Relaxed surfaces of Ni9InMn3Cd8 (Pm)

Miller indices refer to the conventional cell with roughly a = 10.8 Å, b = 3.0 Å, c = 10.8 Å, beta = 90.2°. A slab's termination, or an adsorbate's site, needn't be the most stable one. Unless it was free, the lattice is the bulk crystal's, which may come from another functional.

A (001) slab (8 Cd, 1 In, 3 Mn and 9 Ni atoms, net moment 15.2 μB), relaxed in r2SCAN with the first 9 atoms held:
21
Lattice="2.9512 0 0 0 10.8961 0 0 0 23.6171" pbc="T T F"
Ni 0 8.372 9.975
Cd 1.476 6.083 10.336
Ni 0 3.924 11.056
Mn 1.476 1.932 11.438
Ni 0 10.824 11.766
In 1.476 8.628 12.116
Ni 0 6.492 12.576
Cd 1.476 4.371 13.238
Ni 0 2.119 13.446
Cd 1.476 1.141 7.164
Cd 1.476 7.88 7.797
Ni 0 10.028 7.882
Cd 1.476 3.611 8.834
Ni 0 1.482 9.463
Mn 1.476 10.403 9.762
Mn 1.476 0.148 13.799
Ni 0 9.034 14.267
Cd 1.476 6.851 14.819
Ni 0 0.464 15.684
Cd 1.476 2.61 15.686
Cd 1.476 9.389 16.5

A (100) slab (8 Cd, 1 In, 3 Mn and 9 Ni atoms, net moment 15.2 μB), relaxed in r2SCAN with the first 9 atoms held:
21
Lattice="2.9512 0 0 0 10.8563 0 0 0 23.6152" pbc="T T F"
Ni 0 8.708 10.145
Cd 1.476 6.431 10.427
Ni 0 4.207 11.014
Mn 1.476 2.248 11.39
Ni 0 0.174 11.659
Mn 1.476 8.997 12.12
Ni 0 7.064 12.579
Cd 1.476 4.863 13.135
Ni 0 2.664 13.394
Cd 1.476 1.473 7.135
Ni 0 10.304 7.841
Cd 1.476 8.151 7.928
Cd 1.476 3.965 8.803
Ni 0 1.809 9.418
Mn 1.476 10.672 9.711
In 1.476 0.555 13.778
Ni 0 9.295 14.178
Cd 1.476 7.211 14.835
Cd 1.476 3.196 15.682
Ni 0 1.029 15.815
Cd 1.476 9.814 16.476

A (112) slab (40 Cd, 5 In, 15 Mn and 45 Ni atoms, net moment 74.9 μB), relaxed in r2SCAN with the first 38 atoms held:
105
Lattice="11.2887 0 0 -1.7344 12.2348 0 0 0 26.8629" pbc="T T F"
In 10.586 4.559 11.232
Mn 8.244 2.733 11.467
Ni -0.841 7.147 11.567
Cd 5.774 0.831 11.701
Ni 8.081 5.262 11.825
Cd -0.588 9.76 12.008
Ni 5.966 3.508 12.091
Mn 8.104 7.782 12.244
Mn 5.761 5.968 12.472
Cd 3.407 4.078 12.737
Ni 8.127 10.212 12.711
Cd 1.045 2.369 12.904
Ni 5.808 8.424 12.932
Cd 9.974 0.658 13.074
Ni 3.452 6.724 13.097
Ni 0.974 5.066 13.203
Cd 5.654 11.135 13.199
Ni 9.799 3.297 13.371
Cd 3.343 9.395 13.398
Cd 0.982 7.76 13.528
Ni 7.53 1.605 13.558
In 9.814 5.874 13.759
Mn 7.472 4.047 13.994
Ni 9.676 8.461 14.094
Cd 5.002 2.146 14.229
Ni 7.309 6.576 14.352
Cd -1.359 11.074 14.536
Ni 5.195 4.822 14.619
Mn 7.333 9.096 14.772
Mn 4.989 7.283 14.999
Ni 7.356 11.527 15.238
Cd 2.635 5.392 15.264
Cd 0.274 3.684 15.432
Ni 5.036 9.739 15.459
Cd 9.202 1.973 15.601
Ni 2.68 8.039 15.624
Cd 6.617 0.215 15.726
Ni 0.202 6.38 15.73
Mn 9.521 5.306 7.272
Cd 2.226 0.255 7.402
Mn 7.097 3.59 7.512
Cd 4.816 1.558 7.689
Ni 9.398 7.69 7.921
Cd -1.464 10.352 7.927
Ni 7.347 5.992 8.041
Cd 7.027 8.725 8.095
In 0.01 3.249 8.337
Cd 4.877 6.692 8.281
Ni 2.51 2.607 8.439
Ni 4.799 4.09 8.355
Cd 2.378 5.218 8.357
Ni -0.031 0.688 8.56
Mn 8.973 1.544 8.831
Ni 7.541 11.291 8.821
Cd 5.047 11.937 8.78
Ni -0.165 5.772 9.047
Ni 8.826 4.007 9.293
Cd 0.137 8.346 9.368
Ni 6.684 2.265 9.558
Mn 8.852 6.484 9.829
Mn 6.51 4.709 9.999
Ni 8.846 8.942 10.165
Cd 1.85 1.002 10.436
Cd 4.141 2.674 10.407
Ni 6.539 7.171 10.424
Ni 1.685 3.735 10.59
Ni 4.183 5.404 10.567
Ni 10.563 2.025 10.725
Cd 6.339 9.869 10.683
Cd 9.143 11.598 10.727
Ni 8.331 0.316 10.93
Cd 4.09 8.048 10.878
Cd 1.721 6.441 10.97
Ni 9.017 4.577 15.902
Cd 0.228 9.138 15.943
Ni 6.793 2.919 16.12
Cd 2.58 10.712 16.22
In 9.028 7.185 16.295
Mn 6.697 5.381 16.435
Ni 8.96 9.718 16.655
Cd 4.263 3.452 16.779
Ni 6.578 7.859 16.874
Ni 4.442 6.151 17.137
Mn 6.645 10.326 17.232
Cd 10.788 0.085 17.25
Mn 4.269 8.63 17.459
Ni 8.278 0.54 17.669
Cd 1.863 6.364 17.92
Ni 4.485 11.133 17.915
Cd -0.598 5.015 18.025
Ni -0.44 7.637 18.032
Ni 1.808 8.925 18.014
Cd 8.577 3.085 18.292
Ni 8.211 5.727 18.281
Cd 5.913 1.51 18.416
Ni 6.195 4.164 18.405
Cd -0.455 10.172 18.68
Mn 6.035 6.621 19.014
Ni 8.181 10.605 18.973
In 8.455 8.118 19.238
Ni 5.945 9.098 19.208
Ni 3.752 7.393 19.348
Cd 3.922 4.769 19.476
Cd 3.299 9.952 19.855
Cd 6.024 11.635 19.956

A (21-1) slab (40 Cd, 5 In, 15 Mn and 45 Ni atoms, net moment 75.4 μB), relaxed in r2SCAN with the first 38 atoms held:
105
Lattice="11.2503 0 0 -1.3564 12.3176 0 0 0 26.8136" pbc="T T F"
Ni 5.85 2.872 11.129
Cd -0.425 9.086 11.109
Ni 3.094 1.138 11.197
Cd 7.995 7.259 11.203
Cd 5.578 5.554 11.359
Ni -0.573 11.769 11.377
Cd 3.339 3.759 11.619
Ni 8.341 9.914 11.637
Mn 0.816 1.895 11.826
Mn 9.714 0.068 12.067
Ni 0.83 4.383 12.247
Cd 5.807 10.596 12.228
Ni 9.678 2.544 12.479
Ni 7.437 0.921 12.646
Cd 1.068 7.086 12.623
In 9.668 5.192 12.807
Mn 7.328 3.367 13.051
Cd 4.853 1.556 13.246
Ni 9.762 7.799 13.19
Ni 7.219 5.856 13.433
Cd 1.147 12.135 13.441
Ni 5.076 4.201 13.648
Cd 10.051 10.414 13.627
Ni 2.32 2.467 13.716
Cd 7.221 8.588 13.721
Ni 0.01 0.78 13.896
Cd 4.804 6.883 13.878
Cd 2.565 5.088 14.137
Ni 7.566 11.243 14.156
Mn 0.042 3.224 14.345
Mn 8.939 1.396 14.586
Cd 5.033 11.925 14.746
Ni 0.056 5.712 14.766
Ni 8.904 3.873 14.998
Cd 0.294 8.415 15.142
Ni 6.663 2.249 15.165
In 8.893 6.521 15.326
Mn 6.554 4.696 15.57
Cd 9.669 9.815 6.928
Cd 1.156 11.541 6.955
In 10.952 2.639 7.309
Cd 2.111 4.416 7.442
Ni 2.119 1.76 7.524
Ni 11.17 0.069 7.621
Ni 7.524 10.926 7.821
Mn 8.77 0.961 8.029
Cd 4.924 11.462 8.045
Ni -0.221 5.102 8.293
Cd 0.167 7.702 8.339
Ni 8.837 3.411 8.524
Cd 8.647 6.122 8.534
Ni 4.002 0.28 8.785
Cd 6.451 4.25 8.773
Ni 6.442 1.624 8.875
Cd 4.077 2.806 8.929
Ni -0.029 10.341 8.91
Ni 9.127 8.645 9.237
Mn 1.55 0.5 9.377
Cd 6.621 9.298 9.58
Mn 9.048 11.137 9.598
Ni 1.554 2.958 9.715
Ni 10.446 1.269 9.943
Cd 1.722 5.729 10.053
Ni 6.772 11.988 10.113
In 10.468 3.832 10.351
Mn 8.115 2.091 10.55
Ni 10.474 6.479 10.611
Cd 1.904 10.795 10.596
Cd 5.575 0.152 10.85
Ni 7.993 4.567 10.929
Cd 4.092 2.904 15.806
Ni 8.948 9.068 15.807
Cd 1.753 1.182 15.959
Ni 6.44 7.175 16.039
Cd 3.843 8.483 16.08
Cd 6.352 9.889 16.079
Cd 9.387 11.687 16.118
Ni 1.576 3.81 16.242
Ni 4.335 5.6 16.223
Ni 10.522 2.048 16.395
Cd 1.805 6.486 16.511
Ni 8.225 0.214 16.683
Mn 10.52 4.501 16.819
Mn 8.185 2.711 16.998
Ni -0.764 6.975 17.349
Cd 5.648 0.959 17.384
Ni 8.176 5.185 17.523
Ni 5.931 3.561 17.624
Ni 8.052 10.369 17.898
Cd -0.705 9.59 17.96
Ni 5.594 8.462 18.106
Mn 5.849 5.945 18.187
In 8.066 7.792 18.205
Ni 3.633 6.963 18.261
Cd 3.43 4.303 18.44
Cd 0.963 2.564 18.529
Ni 0.875 5.142 18.495
Cd 10.089 0.501 18.724
Ni 9.701 3.222 18.786
Cd 5.727 11.108 18.809
Ni 7.7 1.443 18.89
Cd 1.145 7.659 19.148
Cd 3.439 9.376 19.22
Mn 9.876 5.626 19.333
Mn 7.448 3.854 19.495

A (31-2) slab (40 Cd, 5 In, 15 Mn and 45 Ni atoms, net moment 74.5 μB), relaxed in r2SCAN with the first 21 atoms held:
105
Lattice="12.3571 0 0 -4.0542 13.4415 0 0 0 23.0155" pbc="T T F"
Cd 6.84 3.674 11.393
Cd 9.041 5.657 11.436
Ni -1.226 10.472 11.43
Ni 0.877 12.42 11.434
Cd 4.802 1.64 11.496
Ni 2.166 1.994 11.544
In -0.384 2.534 11.516
Cd 2.03 4.73 11.547
Ni -0.65 5.157 11.513
Ni 9.003 8.367 11.524
Cd 6.344 8.769 11.522
Mn -1.549 12.936 11.506
Mn 9.844 0.455 11.589
Ni 7.441 1.046 11.623
Ni 9.392 2.935 11.566
Cd -0.74 7.822 11.6
Cd 1.397 9.806 11.599
Mn 8.666 10.852 11.574
Ni 6.241 11.456 11.583
Cd 3.536 11.807 11.587
Ni 8.281 13.333 11.596
Cd 3.742 7.316 6.552
In -1.751 12.926 6.873
Cd -0.538 2.742 7.146
Cd 9.393 6.036 7.076
Cd 3.354 12.188 7.065
Cd 9.737 0.537 7.157
Cd 4.52 1.469 7.178
Cd 2.043 4.785 7.161
Cd 6.346 8.835 7.167
Mn 1.274 9.883 7.211
Mn -0.966 8.01 7.273
Ni 1.982 2.096 7.435
Ni 1.35 7.359 7.447
Ni 3.847 9.707 7.44
Mn 8.537 10.986 7.364
Ni 12.23 0.044 7.478
Ni 8.991 8.588 7.533
Ni -1.251 10.445 7.509
Ni 0.698 12.285 7.471
Ni 5.96 11.438 7.59
Ni -0.457 5.526 7.666
Cd 6.164 0.143 9.337
Cd 8.267 2.097 9.322
Ni 0.709 3.683 9.337
Cd 10.366 4.162 9.297
Ni 0.203 8.909 9.272
Ni 2.317 10.916 9.254
Ni 3.519 0.373 9.443
Ni 10.791 1.442 9.448
Cd 3.371 3.163 9.388
Ni -1.838 6.879 9.385
Cd 7.788 7.258 9.379
Cd 2.856 8.307 9.426
Ni 7.645 9.958 9.449
In 1.032 1.007 9.471
Mn -2.264 9.38 9.486
Mn -0.146 11.369 9.458
Ni -2.661 11.858 9.475
Mn 7.187 12.391 9.483
Ni 4.752 12.942 9.491
Cd 4.95 10.249 9.644
Cd 0.82 6.335 9.713
Cd 5.289 5.342 13.238
Cd 7.516 7.138 13.372
Cd 3.378 3.211 13.504
Ni -2.62 11.942 13.531
Ni 3.528 0.514 13.56
Mn 1.078 0.973 13.59
In 10.488 4.091 13.588
Ni 10.142 6.677 13.603
Mn 7.273 12.371 13.602
Ni 10.938 1.42 13.715
Mn 8.44 2.027 13.666
Ni 7.906 4.51 13.737
Cd 0.513 6.156 13.726
Cd -2.079 9.316 13.742
Ni 7.635 9.866 13.65
Cd 4.954 10.266 13.654
Cd -0.024 11.363 13.689
Ni 4.846 12.999 13.672
Cd 2.12 13.337 13.721
Ni 6.029 2.655 13.778
Ni 0.714 3.452 13.755
Ni 2.202 1.994 15.447
Ni 8.783 7.954 15.405
Ni 4.757 4.096 15.486
Ni 6.674 5.899 15.477
Ni 6.34 11.397 15.534
Ni 8.295 13.345 15.533
Ni 7.543 1.07 15.614
Ni 9.611 2.908 15.671
Ni -0.687 4.811 15.668
Mn 9.957 0.452 15.793
Mn -0.261 2.377 15.811
Cd 6.276 8.621 15.78
Cd -1.502 12.908 15.833
Cd 4.823 1.488 15.896
Mn 7.109 3.449 15.896
Cd 2.02 4.606 15.9
Cd -1.05 7.418 15.892
Cd 8.825 10.69 15.897
Cd 3.796 11.928 15.917
In 9.119 5.448 16.174
Cd 4.27 6.503 16.208

A (213) slab (40 Cd, 5 In, 15 Mn and 45 Ni atoms, net moment 74.3 μB), relaxed in r2SCAN with the first 21 atoms held:
105
Lattice="12.392 0 0 -4.3913 13.3027 0 0 0 23.1181" pbc="T T F"
Ni 6.003 11.121 11.425
Cd 10.274 0.476 11.518
Cd 4.973 1.304 11.526
Ni 4.751 4.027 11.506
Ni 6.818 5.969 11.502
Ni 9.062 8.016 11.542
In 6.481 8.553 11.504
Ni 3.847 8.984 11.507
Cd 8.719 10.706 11.464
Cd -1.523 12.612 11.542
Cd 7.329 3.361 11.632
Cd 2.097 4.305 11.604
Mn 4.347 6.475 11.56
Ni 1.921 7.011 11.627
Mn 1.382 9.45 11.597
Mn 3.517 11.517 11.55
Ni 7.578 0.665 11.651
Cd 9.479 5.337 11.66
Cd -0.762 7.31 11.69
Ni -1.072 9.963 11.661
Ni 1.073 11.928 11.693
Cd -0.496 2.82 6.73
In 9.242 5.552 6.887
Cd 8.313 10.549 6.987
Cd 5.093 1.634 7.107
Cd -1.01 7.793 7.085
Cd 10.151 0.438 7.225
Mn 7.078 3.643 7.219
Cd 1.991 4.381 7.245
Mn 6.242 8.549 7.249
Cd 3.313 11.749 7.208
Mn 4.107 6.59 7.332
Ni 8.7 8.029 7.345
Cd 1.349 9.521 7.26
Ni 6.619 6.09 7.417
Ni 9.438 3.024 7.453
Ni 4.658 4.203 7.517
Ni -0.559 5.269 7.506
Ni 7.627 1.21 7.575
Ni 3.883 9.094 7.572
Ni 5.79 11.025 7.555
Ni 1.525 6.962 7.65
Ni 6.26 2.541 9.348
Ni 8.251 4.433 9.298
Ni -1.909 6.504 9.349
Cd -2.31 9.221 9.308
Ni 7.371 9.57 9.273
Cd 7.236 12.235 9.344
Cd 3.551 2.841 9.427
In 7.917 6.986 9.44
Ni 5.244 7.515 9.369
Cd -0.109 11.051 9.442
Cd 1.907 13.135 9.38
Cd 10.904 3.846 9.527
Mn 5.772 5.002 9.459
Ni 3.317 5.543 9.477
Mn 2.778 7.978 9.491
Ni 0.298 8.42 9.504
Mn 4.903 10.026 9.508
Ni 4.538 12.491 9.503
Ni 2.46 10.475 9.575
Cd 8.853 1.884 9.682
Cd 0.635 5.723 9.72
Cd 3.447 2.793 13.438
Cd 7.277 12.269 13.425
Cd 1.404 0.822 13.646
Ni 5.398 7.418 13.65
Mn 2.949 7.98 13.6
In 5.069 10.051 13.633
Ni 2.477 10.48 13.628
Ni 4.547 12.565 13.614
Mn 2.089 12.983 13.638
Cd 8.769 1.913 13.72
Ni 3.395 5.516 13.665
Cd 8.027 6.925 13.75
Ni 0.536 8.541 13.734
Ni 7.7 9.585 13.708
Mn -0.005 10.992 13.676
Ni 6.044 2.125 13.822
Cd 6.01 4.823 13.798
Cd 0.713 5.818 13.758
Cd -2.154 8.784 13.837
Ni -2.489 11.469 13.838
Ni 4.043 0.176 13.867
Ni 7.607 0.501 15.567
Ni 4.654 3.451 15.58
Ni 2.132 6.984 15.592
Ni 3.986 8.797 15.621
Ni 6.431 11.058 15.582
Ni 1.154 11.927 15.621
Ni -3.95 12.723 15.642
Ni 2.875 1.666 15.675
Ni -0.797 10.058 15.682
Mn 1.617 9.472 15.794
Cd 10.319 0.36 15.856
Mn 5.2 1.028 15.944
Cd 2.137 4.258 15.908
Cd 6.564 8.471 15.937
Mn -1.386 12.454 15.89
Cd 4.599 6.194 15.996
Cd 7.186 3.045 16.068
Cd -0.405 7.497 16.064
Cd 8.955 10.247 16.104
In 3.747 11.367 16.138
Cd 0.451 1.835 16.501

A (21-1) slab (40 Cd, 5 In, 15 Mn and 45 Ni atoms, net moment 76.4 μB), relaxed in r2SCAN with the first 36 atoms held:
105
Lattice="11.2503 0 0 -1.3564 12.3176 0 0 0 26.9544" pbc="T T F"
Cd 5.578 5.554 11.34
Ni -0.573 11.769 11.357
Cd 3.339 3.759 11.599
Ni 8.341 9.914 11.618
Mn 0.816 1.895 11.807
Mn 9.714 0.068 12.048
Ni 0.83 4.383 12.228
Cd 5.807 10.596 12.208
Ni 9.678 2.544 12.459
Ni 7.437 0.921 12.627
Cd 1.068 7.086 12.603
In 9.668 5.192 12.788
Mn 7.328 3.367 13.032
Cd 4.853 1.556 13.226
Ni 9.762 7.799 13.17
Ni 7.219 5.856 13.414
Cd 1.147 12.135 13.422
Ni 5.076 4.201 13.628
Cd 10.051 10.414 13.608
Ni 2.32 2.467 13.696
Cd 7.221 8.588 13.702
Ni 0.01 0.78 13.876
Cd 4.804 6.883 13.859
Cd 2.565 5.088 14.118
Ni 7.566 11.243 14.136
Mn 0.042 3.224 14.325
Mn 8.939 1.396 14.567
Ni 0.056 5.712 14.746
Cd 5.033 11.925 14.727
Ni 8.904 3.873 14.978
Ni 6.663 2.249 15.146
Cd 0.294 8.415 15.122
In 8.893 6.521 15.307
Mn 6.554 4.696 15.55
Cd 4.078 2.885 15.745
Ni 8.988 9.128 15.689
Cd 1.22 11.466 7.032
In -0.259 2.593 7.316
Cd 2.096 4.42 7.399
Ni 2.19 1.745 7.5
Ni 9.785 12.314 7.64
Ni 7.655 10.886 7.829
Mn 8.766 0.941 8.007
Cd 4.976 11.476 7.988
Ni -0.233 5.096 8.251
Cd 0.082 7.722 8.277
Ni 8.862 3.397 8.494
Cd 8.656 6.14 8.557
Ni 4.073 0.381 8.723
Cd 6.486 4.261 8.736
Ni 6.429 1.631 8.848
Ni -0.243 10.3 8.789
Cd 4.085 2.902 8.893
Mn 1.526 0.497 9.329
Ni 9.131 8.729 9.289
Cd 6.588 9.315 9.563
Ni 1.55 2.953 9.682
Mn 9.025 11.177 9.657
Ni 10.437 1.292 9.927
Cd 1.688 5.733 10.021
Ni 6.764 11.995 10.089
In 10.466 3.856 10.333
Cd 1.865 10.814 10.377
Mn 8.102 2.105 10.528
Ni 10.436 6.52 10.61
Cd 5.566 0.137 10.83
Ni 7.991 4.584 10.915
Ni 3.112 1.161 11.095
Ni 5.825 2.877 11.075
Cd -0.321 9.089 11.132
Cd 7.923 7.295 11.178
Cd 1.761 1.171 15.947
Ni 6.431 7.17 16.011
Cd 3.843 8.456 16.064
Cd 6.354 9.878 16.057
Cd 9.38 11.722 16.119
Ni 1.569 3.799 16.215
Ni 4.324 5.561 16.222
Ni 10.534 2.063 16.377
Cd 1.794 6.46 16.512
Ni 8.205 0.198 16.658
Mn 10.518 4.515 16.789
Mn 8.204 2.701 16.991
Cd 5.595 0.833 17.198
Ni -0.763 6.986 17.317
Ni 8.171 5.196 17.495
Ni 5.926 3.543 17.615
Cd -0.707 9.598 17.9
Ni 8.045 10.394 17.868
Ni 5.587 8.47 18.093
Mn 5.846 5.96 18.156
Ni 3.627 6.965 18.246
In 8.065 7.819 18.151
Cd 3.359 4.312 18.443
Cd 0.961 2.536 18.517
Ni 0.819 5.13 18.507
Cd 9.905 0.604 18.705
Ni 9.726 3.298 18.768
Cd 5.724 11.12 18.806
Ni 7.454 1.518 18.895
Cd 1.133 7.658 19.13
Cd 3.425 9.382 19.194
Mn 9.848 5.687 19.321
Mn 7.515 3.901 19.508
Cd 5.095 2.29 19.75

A (11-2) slab (40 Cd, 5 In, 15 Mn and 45 Ni atoms, net moment 74.8 μB), relaxed in r2SCAN with the first 38 atoms held:
105
Lattice="11.2887 0 0 1.3517 12.2829 0 0 0 26.7616" pbc="T T F"
Cd 6.446 1.503 11.27
Ni 1.463 7.586 11.305
Ni 7.146 4.122 11.398
Cd 2.081 10.24 11.44
Ni 1.642 0.531 11.527
Cd 7.926 6.718 11.514
Mn 2.356 2.893 11.787
Ni 2.965 5.368 12.02
Mn 3.76 7.787 12.225
Cd 9.579 3.945 12.476
Ni 4.554 10.118 12.477
Cd 4.086 0.392 12.582
Ni 10.396 6.485 12.611
Ni 4.683 2.979 12.759
Cd 11.058 9.087 12.759
In 5.469 5.457 12.935
Ni 6.103 7.984 13.132
Cd 11.175 1.619 13.219
Cd 7.127 10.438 13.248
Ni 0.85 4.152 13.312
Mn 1.416 6.57 13.588
Cd 7.218 2.836 13.787
Ni 2.234 8.919 13.822
Ni 7.918 5.455 13.915
Ni 2.413 1.864 14.044
Cd 8.698 8.051 14.031
Cd 2.852 11.573 13.958
Mn 3.127 4.226 14.305
Ni 3.736 6.701 14.537
Mn 4.531 9.121 14.742
Cd 10.351 5.278 14.994
Ni 5.326 11.451 14.994
Cd 4.857 1.725 15.099
Ni 11.167 7.818 15.128
Ni 5.454 4.312 15.276
Cd 11.83 10.42 15.277
In 6.241 6.79 15.452
Cd 0.657 2.953 15.736
Cd 0.599 0.331 6.909
Mn 2.276 5.232 7.283
Cd 8.158 1.332 7.429
Cd 3.826 10.06 7.439
In 3.895 2.804 7.623
Cd 9.828 6.165 7.595
Ni 2.907 7.563 7.756
Ni 3.036 0.356 7.949
Ni 8.946 3.737 8.095
Cd 5.441 7.708 8.132
Ni 4.512 5.261 8.219
Cd 5.613 0.443 8.44
Ni 10.486 1.793 8.443
Mn 11.323 4.025 8.57
Cd 7.149 5.46 8.819
Ni 0.817 6.404 8.838
Ni 6.495 2.887 8.901
Cd 1.17 9.113 8.9
Mn 1.543 1.693 9.234
Ni 2.514 11.465 9.181
Ni 2.276 4.09 9.539
Mn 3.044 6.457 9.801
Ni 3.762 8.844 9.951
Ni 9.599 5.072 10.09
Cd 4.938 11.313 10.092
Ni 3.848 1.656 10.165
Cd 10.284 7.695 10.215
Cd 8.784 2.412 10.261
In 4.737 4.052 10.419
Cd 10.471 0.175 10.515
Ni 5.371 6.613 10.601
Cd 6.359 9.014 10.73
Ni 11.364 2.848 10.793
Mn 0.651 5.249 11.083
Ni 6.884 9.265 15.659
Ni 1.589 5.463 15.807
Mn 2.156 7.902 16.076
Cd 7.792 11.842 16.053
Cd 7.965 4.208 16.285
Cd 9.446 9.566 16.274
Ni 8.695 6.895 16.402
Ni 2.999 10.235 16.36
Cd 2.048 0.612 16.462
Ni 3.215 3.143 16.579
Mn 3.866 5.559 16.728
Ni 4.476 8.004 17.044
Mn 5.365 10.377 17.175
Ni 4.472 0.547 17.386
Cd 11.136 6.513 17.612
Ni 11.798 9.055 17.559
Cd 5.807 2.813 17.69
Ni 6.101 5.472 17.773
Ni 7.707 10.232 18.099
Ni 2.366 6.758 18.19
Cd 1.345 11.518 18.154
Cd 1.497 4.269 18.324
In 6.911 7.89 18.304
Ni 9.405 8.203 18.404
Mn 2.829 9.13 18.612
Ni 3.902 11.5 18.642
Ni 4.036 4.401 18.748
Cd 8.629 5.582 18.75
Cd 3.06 1.892 19.077
Cd 10.074 10.622 19.058
Mn 4.505 6.831 19.284
Ni 5.113 9.353 19.286
Cd 6.345 11.709 19.666

A (11-1) slab (32 Cd, 4 In, 12 Mn and 36 Ni atoms, net moment 60.2 μB), relaxed in r2SCAN with the first 33 atoms held:
84
Lattice="11.2887 0 0 0.5802 11.2353 0 0 0 25.1975" pbc="T T F"
Mn 1.445 3.077 10.684
Ni 8.081 1.721 10.768
In 3.155 0.647 10.854
Ni 10.404 10.526 10.929
Ni 0.679 8.132 11.13
Cd 5.483 9.137 11.097
Cd 8.744 4.224 11.496
Ni 2.239 5.292 11.452
Ni 3.788 3.066 11.612
Mn 10.39 1.585 11.74
Ni 5.603 0.426 11.809
Mn 1.393 10.376 11.913
Cd 3.123 7.76 12.127
Cd 4.813 5.432 12.275
Cd 6.383 2.93 12.503
Ni 11.208 3.823 12.495
Ni 1.421 1.501 12.694
Cd 8.036 0.011 12.82
Ni 3.72 10.242 12.879
Cd 10.212 8.814 13.023
Cd 0.538 6.378 13.221
Mn 2.216 3.813 13.436
Ni 8.853 2.456 13.52
In 3.926 1.382 13.606
Ni 10.595 0.026 13.681
Cd 6.255 9.873 13.849
Ni 1.45 8.867 13.882
Cd 9.515 4.959 14.248
Ni 3.011 6.027 14.204
Ni 4.56 3.801 14.364
Mn 11.161 2.32 14.492
Ni 6.375 1.161 14.561
Mn 2.165 11.111 14.665
Cd 10.905 8.685 6.651
Cd 7.216 9.813 7.363
Ni 0.581 11.155 7.491
In 2.576 0.094 7.75
Ni 2.071 8.937 7.664
Cd 10.401 5.098 7.76
Mn 0.711 2.38 7.966
Cd 4.677 8.746 8.095
Ni 9.599 10.159 8.291
Ni 7.387 0.825 8.487
Cd 8.176 3.304 8.489
Ni 11.658 7.211 8.604
Ni 1.443 4.69 8.909
Mn 9.744 1.007 9.037
Ni 2.964 2.316 8.965
Ni 5.489 11.027 9.102
Cd 2.759 7.019 9.323
Mn 0.576 9.656 9.267
Cd 4.031 4.598 9.443
Cd 5.612 2.273 9.637
Ni 10.494 3.205 9.768
Ni 0.716 0.773 9.938
Cd 9.533 8.048 9.878
Ni 2.923 9.564 10.072
Cd 7.846 10.278 10.277
Cd 10.983 5.703 10.609
Cd 4.016 8.447 14.705
Cd 7.167 3.852 15.025
Ni 0.727 4.563 15.288
Ni 2.184 2.166 15.438
Cd 5.456 6.151 15.362
Cd 8.762 0.694 15.674
Ni 4.425 10.906 15.659
Cd 0.775 7.169 15.95
Cd 10.997 9.695 15.881
Ni 9.6 3.099 16.213
Mn 3.085 4.431 16.18
Ni 11.311 0.848 16.337
Ni 2.247 9.352 16.362
Ni 3.23 6.94 16.643
Cd 6.852 10.76 16.731
In 4.423 1.945 16.759
Ni 6.948 2.084 16.823
Ni 5.501 4.137 16.93
Mn 0.709 3.028 17.234
Mn 2.129 0.34 17.344
Cd 10.298 5.33 17.367
Ni 1.586 5.415 17.635
Cd 4.546 8.998 17.583
Cd 7.805 4.218 18.024
Cd 4.276 5.661 18.549

A (112) slab (40 Cd, 5 In, 15 Mn and 45 Ni atoms, net moment 75.9 μB), relaxed in r2SCAN with the first 36 atoms held:
105
Lattice="11.2887 0 0 -1.7344 12.2348 0 0 0 27.099" pbc="T T F"
Cd 1.754 6.445 11.237
Ni 8.301 0.291 11.267
In 10.586 4.559 11.468
Mn 8.244 2.733 11.703
Ni -0.841 7.147 11.803
Cd 5.774 0.831 11.938
Ni 8.081 5.262 12.061
Cd -0.588 9.76 12.244
Ni 5.966 3.508 12.327
Mn 8.104 7.782 12.48
Mn 5.761 5.968 12.708
Ni 8.127 10.212 12.947
Cd 3.407 4.078 12.973
Cd 1.045 2.369 13.141
Ni 5.808 8.424 13.168
Cd 9.974 0.658 13.31
Ni 3.452 6.724 13.333
Ni 0.974 5.066 13.439
Cd 5.654 11.135 13.435
Ni 9.799 3.297 13.607
Cd 3.343 9.395 13.634
Ni 7.53 1.605 13.794
Cd 0.982 7.76 13.764
In 9.814 5.874 13.995
Mn 7.472 4.047 14.23
Ni 9.676 8.461 14.33
Cd 5.002 2.146 14.465
Ni 7.309 6.576 14.588
Cd -1.359 11.074 14.772
Ni 5.195 4.822 14.855
Mn 7.333 9.096 15.008
Mn 4.989 7.283 15.235
Cd 2.635 5.392 15.5
Ni 7.356 11.527 15.474
Cd 0.274 3.684 15.668
Ni 5.036 9.739 15.695
Cd 0.528 7.096 7.117
Mn 9.506 5.297 7.49
Cd 2.213 0.291 7.622
Mn 7.12 3.568 7.752
Cd 4.828 1.553 7.927
Ni 9.495 7.682 8.111
Cd 9.818 10.347 8.101
Ni 7.355 5.97 8.274
Cd 7.097 8.679 8.326
Cd 2.424 5.25 8.522
Cd 4.891 6.71 8.498
In 0.011 3.22 8.604
Ni 4.823 4.094 8.582
Ni 2.539 2.643 8.655
Ni -0.051 0.658 8.78
Mn 8.967 1.516 9.116
Ni 7.543 11.27 9.058
Cd 5.048 11.929 9.062
Ni -0.123 5.775 9.29
Ni 8.84 4.003 9.532
Cd 0.131 8.45 9.734
Ni 6.681 2.264 9.802
Mn 8.856 6.496 10.056
Mn 6.519 4.708 10.235
Ni 8.84 8.952 10.401
Cd 1.828 1.044 10.642
Cd 4.144 2.68 10.641
Ni 6.542 7.166 10.655
Ni 1.702 3.784 10.784
Ni 4.193 5.401 10.795
Cd 6.343 9.854 10.91
Ni 10.555 2.02 10.987
Cd 9.139 11.6 10.961
Cd 4.095 8.05 11.105
Cd 6.562 0.22 15.918
Cd 9.25 1.927 15.867
Ni 2.671 8.009 15.929
Ni 0.231 6.386 16.008
Ni 9.017 4.549 16.132
Cd 0.237 9.147 16.175
Ni 6.809 2.906 16.334
In 9.036 7.166 16.525
Cd 2.614 10.699 16.585
Mn 6.697 5.36 16.676
Ni 8.972 9.709 16.91
Cd 4.286 3.453 17.028
Ni 6.582 7.832 17.105
Ni 4.44 6.155 17.378
Mn 6.665 10.271 17.407
Cd 10.859 0.087 17.462
Mn 4.282 8.635 17.71
Ni 8.312 0.414 17.902
Cd 1.861 6.289 18.201
Ni 4.645 11.143 18.204
Cd -0.613 4.981 18.269
Ni -0.446 7.605 18.268
Ni 1.77 8.84 18.255
Cd 8.561 3.056 18.492
Ni 8.204 5.729 18.522
Cd 5.982 1.477 18.663
Ni 6.203 4.16 18.659
Cd -0.457 10.149 18.937
Ni 8.102 10.66 19.151
Mn 6.026 6.644 19.258
In 8.454 8.148 19.442
Ni 5.95 9.152 19.406
Ni 3.731 7.427 19.596
Cd 3.938 4.785 19.726
Cd 3.218 10.036 19.992
